Relaxed structures from a DFT study of Ta(NH3)Cl2 adsorbed on N-terminated ε-TaN(10-11)

They can include metastable forms and reference structures, such as a clean host or a free molecule. Learned potentials proposed many of the starting structures, and made any amorphous part.

A slab (Cl2H3N49Ta49), relaxed in rev-vdW-DF2 with the first 56 atoms held:
103
Lattice="10.7408 0 0 0 10.4199 0 0 0 25" pbc="T T F"
N 3.712 1.023 6
N 9.083 3.628 6
N 3.712 6.233 6
N 9.083 8.838 6
Ta 5.541 0 6.553
Ta 0.17 2.605 6.553
Ta 5.541 5.21 6.553
Ta 0.17 7.815 6.553
Ta 2.224 0 6.961
N 7.594 0.559 6.961
Ta 7.594 2.605 6.961
N 2.224 3.164 6.961
Ta 2.224 5.21 6.961
N 7.594 5.769 6.961
Ta 7.594 7.815 6.961
N 2.224 8.374 6.961
Ta 9.648 0 7.369
Ta 4.277 2.605 7.369
Ta 9.648 5.21 7.369
Ta 4.277 7.815 7.369
N 0.735 1.023 7.922
N 6.106 3.628 7.922
N 0.735 6.233 7.922
N 6.106 8.838 7.922
N 5.292 1.023 8.447
N 10.662 3.628 8.447
N 5.292 6.233 8.447
N 10.662 8.838 8.447
Ta 7.12 0 9
Ta 1.75 2.605 9
Ta 7.12 5.21 9
Ta 1.75 7.815 9
Ta 3.803 0 9.408
N 9.174 0.559 9.408
Ta 9.174 2.605 9.408
N 3.803 3.164 9.408
Ta 3.803 5.21 9.408
N 9.174 5.769 9.408
Ta 9.174 7.815 9.408
N 3.803 8.374 9.408
Ta 0.486 0 9.816
Ta 5.857 2.605 9.816
Ta 0.486 5.21 9.816
Ta 5.857 7.815 9.816
N 2.315 1.023 10.369
N 7.685 3.628 10.369
N 2.315 6.233 10.369
N 7.685 8.838 10.369
N 6.872 1.023 10.894
N 1.501 3.628 10.894
N 6.872 6.233 10.894
N 1.501 8.838 10.894
Ta 8.7 0 11.447
Ta 3.33 2.605 11.447
Ta 8.7 5.21 11.447
Ta 3.33 7.815 11.447
N 0.022 0.562 11.835
Ta 5.397 5.186 11.849
N 5.377 8.365 11.848
Ta 0.023 2.595 11.858
N 5.383 3.146 11.857
N 0.015 5.77 11.859
Ta 0.021 7.811 11.861
Ta 5.383 10.407 11.854
Ta 7.441 2.613 12.266
Ta 2.074 5.209 12.265
Ta 7.425 7.805 12.261
Ta 2.071 10.41 12.291
N 3.893 1.008 12.822
N 9.276 3.63 12.809
N 3.916 6.223 12.787
N 9.248 8.831 12.78
N 8.405 1.013 13.336
N 3.046 3.604 13.333
N 8.42 6.221 13.34
N 3.059 8.805 13.353
Ta 10.27 0.027 13.872
Ta 4.999 2.597 13.931
Ta 10.344 5.248 13.939
Ta 4.979 7.81 13.926
Ta 1.487 2.639 14.266
N 7.015 3.198 14.317
Ta 6.872 5.208 14.271
N 1.654 5.806 14.323
Ta 1.529 7.81 14.284
N 6.993 8.36 14.336
Ta 6.87 10.386 14.251
N 1.597 0.591 14.378
Ta 9.109 2.642 14.608
Ta 3.735 5.238 14.593
Ta 9.072 7.866 14.583
Ta 3.715 10.385 14.705
N 5.439 0.97 15.117
N 0.02 3.626 15.151
N 5.378 6.173 15.169
N 10.713 8.855 15.298
Ta 0.961 10.27 16.24
Cl 3.208 0.581 17.087
H 0.808 7.717 17.542
H 2.329 8.331 17.78
N 1.333 8.571 17.762
Cl 10.646 0.835 18.132
H 1.059 8.882 18.702

A slab (Cl2H3N49Ta49), relaxed in rev-vdW-DF2 with the first 56 atoms held:
103
Lattice="10.7408 0 0 0 10.4199 0 0 0 25" pbc="T T F"
N 3.712 1.023 6
N 9.083 3.628 6
N 3.712 6.233 6
N 9.083 8.838 6
Ta 5.541 0 6.553
Ta 0.17 2.605 6.553
Ta 5.541 5.21 6.553
Ta 0.17 7.815 6.553
Ta 2.224 0 6.961
N 7.594 0.559 6.961
Ta 7.594 2.605 6.961
N 2.224 3.164 6.961
Ta 2.224 5.21 6.961
N 7.594 5.769 6.961
Ta 7.594 7.815 6.961
N 2.224 8.374 6.961
Ta 9.648 0 7.369
Ta 4.277 2.605 7.369
Ta 9.648 5.21 7.369
Ta 4.277 7.815 7.369
N 0.735 1.023 7.922
N 6.106 3.628 7.922
N 0.735 6.233 7.922
N 6.106 8.838 7.922
N 5.292 1.023 8.447
N 10.662 3.628 8.447
N 5.292 6.233 8.447
N 10.662 8.838 8.447
Ta 7.12 0 9
Ta 1.75 2.605 9
Ta 7.12 5.21 9
Ta 1.75 7.815 9
Ta 3.803 0 9.408
N 9.174 0.559 9.408
Ta 9.174 2.605 9.408
N 3.803 3.164 9.408
Ta 3.803 5.21 9.408
N 9.174 5.769 9.408
Ta 9.174 7.815 9.408
N 3.803 8.374 9.408
Ta 0.486 0 9.816
Ta 5.857 2.605 9.816
Ta 0.486 5.21 9.816
Ta 5.857 7.815 9.816
N 2.315 1.023 10.369
N 7.685 3.628 10.369
N 2.315 6.233 10.369
N 7.685 8.838 10.369
N 6.872 1.023 10.894
N 1.501 3.628 10.894
N 6.872 6.233 10.894
N 1.501 8.838 10.894
Ta 8.7 0 11.447
Ta 3.33 2.605 11.447
Ta 8.7 5.21 11.447
Ta 3.33 7.815 11.447
Ta 0.026 2.58 11.849
N 0.006 5.76 11.848
N 5.394 8.378 11.843
N 0.011 0.54 11.858
N 5.383 3.163 11.859
Ta 5.393 5.204 11.862
Ta 0.012 7.802 11.855
Ta 5.39 10.41 11.852
Ta 2.065 0.006 12.263
Ta 7.443 2.605 12.263
Ta 2.057 5.204 12.263
Ta 7.444 7.809 12.294
N 3.903 1.024 12.804
N 9.285 3.616 12.787
N 3.887 6.23 12.79
N 9.264 8.825 12.816
N 8.416 1.003 13.321
N 3.049 3.616 13.344
N 3.032 8.828 13.336
N 8.429 6.198 13.357
Ta 4.972 2.628 13.94
Ta 10.352 5.197 13.921
Ta 4.91 7.852 13.89
Ta 10.355 10.402 13.935
Ta 6.873 0.034 14.251
N 1.63 0.583 14.318
Ta 1.504 2.596 14.269
N 7.02 3.18 14.328
Ta 6.907 5.189 14.284
N 1.622 5.764 14.338
Ta 1.497 7.785 14.255
N 6.976 8.418 14.382
Ta 3.716 0.04 14.596
Ta 9.101 2.626 14.596
Ta 3.7 5.256 14.585
Ta 9.077 7.766 14.714
N 0.055 8.78 15.121
N 5.388 0.998 15.167
N 0.008 3.565 15.161
N 5.375 6.223 15.257
Ta 6.373 7.567 16.289
H 5.863 10.394 16.956
Cl 8.736 7.864 17.173
N 6.276 9.593 17.461
H 7.203 9.883 17.802
Cl 5.683 6.614 18.338
H 5.698 9.396 18.285

A slab (Cl2H3N49Ta49), relaxed in rev-vdW-DF2 with the first 56 atoms held:
103
Lattice="10.7408 0 0 0 10.4199 0 0 0 25" pbc="T T F"
N 3.712 1.023 6
N 9.083 3.628 6
N 3.712 6.233 6
N 9.083 8.838 6
Ta 5.541 0 6.553
Ta 0.17 2.605 6.553
Ta 5.541 5.21 6.553
Ta 0.17 7.815 6.553
Ta 2.224 0 6.961
N 7.594 0.559 6.961
Ta 7.594 2.605 6.961
N 2.224 3.164 6.961
Ta 2.224 5.21 6.961
N 7.594 5.769 6.961
Ta 7.594 7.815 6.961
N 2.224 8.374 6.961
Ta 9.648 0 7.369
Ta 4.277 2.605 7.369
Ta 9.648 5.21 7.369
Ta 4.277 7.815 7.369
N 0.735 1.023 7.922
N 6.106 3.628 7.922
N 0.735 6.233 7.922
N 6.106 8.838 7.922
N 5.292 1.023 8.447
N 10.662 3.628 8.447
N 5.292 6.233 8.447
N 10.662 8.838 8.447
Ta 7.12 0 9
Ta 1.75 2.605 9
Ta 7.12 5.21 9
Ta 1.75 7.815 9
Ta 3.803 0 9.408
N 9.174 0.559 9.408
Ta 9.174 2.605 9.408
N 3.803 3.164 9.408
Ta 3.803 5.21 9.408
N 9.174 5.769 9.408
Ta 9.174 7.815 9.408
N 3.803 8.374 9.408
Ta 0.486 0 9.816
Ta 5.857 2.605 9.816
Ta 0.486 5.21 9.816
Ta 5.857 7.815 9.816
N 2.315 1.023 10.369
N 7.685 3.628 10.369
N 2.315 6.233 10.369
N 7.685 8.838 10.369
N 6.872 1.023 10.894
N 1.501 3.628 10.894
N 6.872 6.233 10.894
N 1.501 8.838 10.894
Ta 8.7 0 11.447
Ta 3.33 2.605 11.447
Ta 8.7 5.21 11.447
Ta 3.33 7.815 11.447
Ta 0.03 2.577 11.848
Ta 5.386 10.413 11.85
N 0.016 0.537 11.866
N 5.385 3.16 11.852
Ta 5.397 5.198 11.852
N 0.015 5.763 11.851
Ta 0.009 7.808 11.863
N 5.375 8.372 11.861
Ta 7.447 2.606 12.26
Ta 2.069 5.21 12.264
Ta 7.423 7.817 12.287
Ta 2.064 10.417 12.27
N 3.895 1.029 12.785
N 9.292 3.611 12.785
N 3.911 6.235 12.796
N 9.242 8.837 12.81
N 8.425 1.011 13.305
N 3.049 3.617 13.329
N 8.44 6.193 13.322
N 3.027 8.816 13.408
Ta 4.965 2.629 13.931
Ta 10.37 5.178 13.923
Ta 4.916 7.825 13.904
Ta 10.331 10.393 13.942
Ta 6.871 0.075 14.246
N 1.601 0.577 14.326
Ta 1.524 2.591 14.27
N 7.033 3.161 14.327
Ta 6.928 5.175 14.28
N 1.645 5.775 14.328
Ta 1.447 7.777 14.267
N 6.938 8.443 14.394
Ta 3.673 0.116 14.627
Ta 9.103 2.617 14.597
Ta 3.762 5.228 14.582
Ta 9.049 7.729 14.673
N 5.402 1.018 15.153
N 0.019 3.557 15.16
N 10.716 8.748 15.176
N 5.414 6.197 15.29
Ta 6.757 7.399 16.266
Cl 4.301 8.767 16.365
H 8.009 9.955 16.91
N 7.467 9.277 17.472
H 6.697 9.798 17.91
Cl 7.181 6.19 18.215
H 8.086 8.947 18.222

A slab (Cl2H3N49Ta49), relaxed in rev-vdW-DF2 with the first 56 atoms held:
103
Lattice="10.7408 0 0 0 10.4199 0 0 0 25" pbc="T T F"
N 3.712 1.023 6
N 9.083 3.628 6
N 3.712 6.233 6
N 9.083 8.838 6
Ta 5.541 0 6.553
Ta 0.17 2.605 6.553
Ta 5.541 5.21 6.553
Ta 0.17 7.815 6.553
Ta 2.224 0 6.961
N 7.594 0.559 6.961
Ta 7.594 2.605 6.961
N 2.224 3.164 6.961
Ta 2.224 5.21 6.961
N 7.594 5.769 6.961
Ta 7.594 7.815 6.961
N 2.224 8.374 6.961
Ta 9.648 0 7.369
Ta 4.277 2.605 7.369
Ta 9.648 5.21 7.369
Ta 4.277 7.815 7.369
N 0.735 1.023 7.922
N 6.106 3.628 7.922
N 0.735 6.233 7.922
N 6.106 8.838 7.922
N 5.292 1.023 8.447
N 10.662 3.628 8.447
N 5.292 6.233 8.447
N 10.662 8.838 8.447
Ta 7.12 0 9
Ta 1.75 2.605 9
Ta 7.12 5.21 9
Ta 1.75 7.815 9
Ta 3.803 0 9.408
N 9.174 0.559 9.408
Ta 9.174 2.605 9.408
N 3.803 3.164 9.408
Ta 3.803 5.21 9.408
N 9.174 5.769 9.408
Ta 9.174 7.815 9.408
N 3.803 8.374 9.408
Ta 0.486 0 9.816
Ta 5.857 2.605 9.816
Ta 0.486 5.21 9.816
Ta 5.857 7.815 9.816
N 2.315 1.023 10.369
N 7.685 3.628 10.369
N 2.315 6.233 10.369
N 7.685 8.838 10.369
N 6.872 1.023 10.894
N 1.501 3.628 10.894
N 6.872 6.233 10.894
N 1.501 8.838 10.894
Ta 8.7 0 11.447
Ta 3.33 2.605 11.447
Ta 8.7 5.21 11.447
Ta 3.33 7.815 11.447
Ta 0.01 7.809 11.835
N 5.39 8.377 11.818
N 0.017 0.552 11.86
Ta 0.02 2.592 11.855
N 5.383 3.168 11.862
Ta 5.384 5.213 11.869
N 0.007 5.769 11.854
Ta 5.385 10.413 11.853
Ta 2.083 0.016 12.278
Ta 7.439 2.614 12.265
Ta 2.065 5.197 12.251
Ta 7.445 7.801 12.268
N 3.901 1.022 12.824
N 9.267 3.627 12.789
N 3.885 6.242 12.792
N 9.29 8.833 12.8
N 8.418 1.006 13.339
N 3.048 8.823 13.301
N 3.049 3.589 13.364
N 8.377 6.179 13.361
Ta 5.011 2.606 13.932
Ta 10.322 5.233 13.916
Ta 4.97 7.855 13.879
Ta 10.381 10.415 13.949
Ta 6.882 10.397 14.246
N 1.635 0.603 14.325
Ta 1.469 2.605 14.265
N 7.008 3.273 14.316
Ta 6.762 5.289 14.338
N 1.592 5.744 14.258
N 7.019 8.384 14.304
Ta 1.633 7.765 14.395
Ta 9.083 2.641 14.59
Ta 3.635 5.254 14.628
Ta 9.139 7.835 14.606
Ta 3.721 10.335 14.687
N 5.422 0.97 15.109
N 10.713 3.586 15.163
N 0.04 8.77 15.193
N 5.266 6.384 15.344
Ta 3.662 7.599 16.39
Cl 3.176 5.227 17.108
Cl 3.684 9.943 17.184
H 1.184 8.545 17.366
H 1.238 6.936 17.74
N 1.785 7.803 17.751
H 1.994 8.031 18.731

A slab (Cl2H3N49Ta49), relaxed in rev-vdW-DF2 with the first 56 atoms held:
103
Lattice="10.7408 0 0 0 10.4199 0 0 0 25" pbc="T T F"
N 3.712 1.023 6
N 9.083 3.628 6
N 3.712 6.233 6
N 9.083 8.838 6
Ta 5.541 0 6.553
Ta 0.17 2.605 6.553
Ta 5.541 5.21 6.553
Ta 0.17 7.815 6.553
Ta 2.224 0 6.961
N 7.594 0.559 6.961
Ta 7.594 2.605 6.961
N 2.224 3.164 6.961
Ta 2.224 5.21 6.961
N 7.594 5.769 6.961
Ta 7.594 7.815 6.961
N 2.224 8.374 6.961
Ta 9.648 0 7.369
Ta 4.277 2.605 7.369
Ta 9.648 5.21 7.369
Ta 4.277 7.815 7.369
N 0.735 1.023 7.922
N 6.106 3.628 7.922
N 0.735 6.233 7.922
N 6.106 8.838 7.922
N 5.292 1.023 8.447
N 10.662 3.628 8.447
N 5.292 6.233 8.447
N 10.662 8.838 8.447
Ta 7.12 0 9
Ta 1.75 2.605 9
Ta 7.12 5.21 9
Ta 1.75 7.815 9
Ta 3.803 0 9.408
N 9.174 0.559 9.408
Ta 9.174 2.605 9.408
N 3.803 3.164 9.408
Ta 3.803 5.21 9.408
N 9.174 5.769 9.408
Ta 9.174 7.815 9.408
N 3.803 8.374 9.408
Ta 0.486 0 9.816
Ta 5.857 2.605 9.816
Ta 0.486 5.21 9.816
Ta 5.857 7.815 9.816
N 2.315 1.023 10.369
N 7.685 3.628 10.369
N 2.315 6.233 10.369
N 7.685 8.838 10.369
N 6.872 1.023 10.894
N 1.501 3.628 10.894
N 6.872 6.233 10.894
N 1.501 8.838 10.894
Ta 8.7 0 11.447
Ta 3.33 2.605 11.447
Ta 8.7 5.21 11.447
Ta 3.33 7.815 11.447
Ta 0.025 2.582 11.848
N 0.004 5.758 11.846
N 5.392 8.374 11.844
N 0.011 0.543 11.855
N 5.385 3.166 11.859
Ta 5.4 5.205 11.865
Ta 0.013 7.8 11.851
Ta 5.393 10.409 11.859
Ta 2.069 0.009 12.261
Ta 7.44 2.607 12.269
Ta 2.051 5.202 12.256
Ta 7.445 7.805 12.294
N 3.905 1.027 12.803
N 9.282 3.613 12.785
N 3.885 6.232 12.783
N 9.27 8.826 12.812
N 8.414 0.996 13.333
N 3.044 3.613 13.332
N 8.413 6.188 13.344
N 3.034 8.835 13.328
Ta 4.98 2.64 13.934
Ta 10.343 5.202 13.926
Ta 4.898 7.87 13.896
Ta 10.37 10.412 13.928
Ta 6.853 0.046 14.285
N 1.635 0.598 14.314
Ta 1.493 2.609 14.269
N 7.033 3.136 14.342
N 1.617 5.756 14.329
Ta 1.51 7.78 14.252
Ta 6.965 5.185 14.398
N 6.996 8.42 14.4
Ta 3.723 0.047 14.605
Ta 9.082 2.635 14.597
Ta 3.688 5.256 14.563
Ta 9.114 7.778 14.686
N 0.081 8.792 15.117
N 5.37 1.021 15.165
N 10.737 3.577 15.164
N 5.245 6.295 15.298
Ta 6.564 7.424 16.163
Cl 7.152 5.051 17.027
Cl 8.684 8.221 17.184
N 5.728 7.549 18.31
H 4.714 7.694 18.28
H 5.91 6.669 18.808
H 6.132 8.313 18.859
